Relaxed structures from a DFT study of the aqueous oxidation of the Ge-Ge bond of GeHF2-GeH3 (a cluster model of germanium) by peracetic acid; 3 further explicit waters

They can include metastable forms and fragments. Learned potentials proposed many of the starting structures.

The reactants' complex (2 C, 2 F, 2 Ge, 14 H and 6 O atoms, singlet), relaxed in B3LYP-D4 in a continuum of water:
26
pbc="F F F"
F -3.311 -1.232 0.599
Ge -1.996 0.037 0.541
F -3.114 1.401 0.199
Ge -1.207 0.06 2.847
O 1.991 0.516 0.342
O 1.487 -0.712 0.87
C 1.301 -1.667 -0.069
C 0.752 -2.91 0.559
O 1.527 -1.503 -1.251
O -0.246 1.879 0.16
O -0.298 2.406 -2.446
O 1.741 0.675 -3.003
H -1.322 -0.35 -0.776
H -0.067 1.07 3.004
H -0.747 -1.365 3.186
H -2.417 0.453 3.711
H 2.587 1.135 -2.892
H 1.134 -3.786 0.018
H -0.345 -2.881 0.448
H 0.995 -2.97 1.627
H -0.322 2.163 -0.796
H -0.332 2.679 0.701
H 1.154 1.08 0.3
H -1.101 2.062 -2.866
H 1.734 -0.013 -2.303
H 0.422 1.775 -2.708

The products' complex (2 C, 2 F, 2 Ge, 14 H and 6 O atoms, singlet), relaxed in B3LYP-D4 in a continuum of water:
26
pbc="F F F"
F 2.881 -1.089 -0.797
Ge 1.399 -1.259 -1.773
F 1.839 -3.016 -2.144
Ge -0.467 -3.366 -0.206
O -0.002 -1.683 -0.765
O -1.136 1.206 2.002
C 0.143 1.427 2.205
C 0.463 1.939 3.58
O 1.009 1.233 1.348
O -1.083 1.861 -2.368
O 1.117 0.729 -1.256
O -1.868 0.199 -0.236
H 1.359 -0.806 -3.223
H -0.87 -4.188 -1.437
H 0.73 -3.964 0.546
H -1.657 -3.078 0.72
H -1.205 -0.507 -0.449
H -0.085 2.878 3.756
H 0.116 1.212 4.33
H 1.541 2.108 3.689
H -1.322 1.607 -3.274
H -1.12 2.831 -2.354
H 0.986 0.9 -0.28
H 0.35 1.154 -1.722
H -1.356 0.825 1.069
H -1.763 0.846 -0.964

An intermediate (2 C, 2 F, 2 Ge, 14 H and 6 O atoms, singlet), relaxed in B3LYP-D4 in a continuum of water:
26
pbc="F F F"
F 2.117 -0.987 0.114
Ge 1.786 0.887 -0.745
F 1.3 2.527 -1.515
Ge 2.891 1.758 1.237
O -0.022 0.439 -0.373
O -0.89 0.78 -1.459
C -1.617 -0.266 -1.881
C -2.541 0.136 -2.987
O -1.529 -1.39 -1.415
O 0.139 -2.408 0.364
O -0.754 -1.849 2.685
O -0.96 0.803 2.201
H 2.247 0.272 -2.069
H 2.069 1.313 2.459
H 2.956 3.293 1.171
H 4.307 1.165 1.316
H -0.673 0.766 1.26
H -2.282 -0.455 -3.879
H -2.473 1.206 -3.213
H -3.568 -0.125 -2.691
H -0.502 -1.99 -0.289
H 1.004 -1.836 0.278
H -1.632 -2.218 2.864
H -0.245 -2.231 1.308
H -0.884 -0.865 2.604
H -0.242 1.274 2.653

A reactant or product on its own (2 F, 2 Ge, 4 H and 1 O atoms, singlet), relaxed in B3LYP-D4 in a continuum of water:
9
pbc="F F F"
F -2.418 -0.148 -0.108
Ge -1.009 -1.016 -0.735
F -0.749 -2.175 0.576
O 0.334 0.085 -0.763
Ge 1.152 1.075 0.555
H -1.339 -1.721 -2.033
H 2.127 1.949 -0.239
H 0.051 1.876 1.263
H 1.851 0.074 1.485
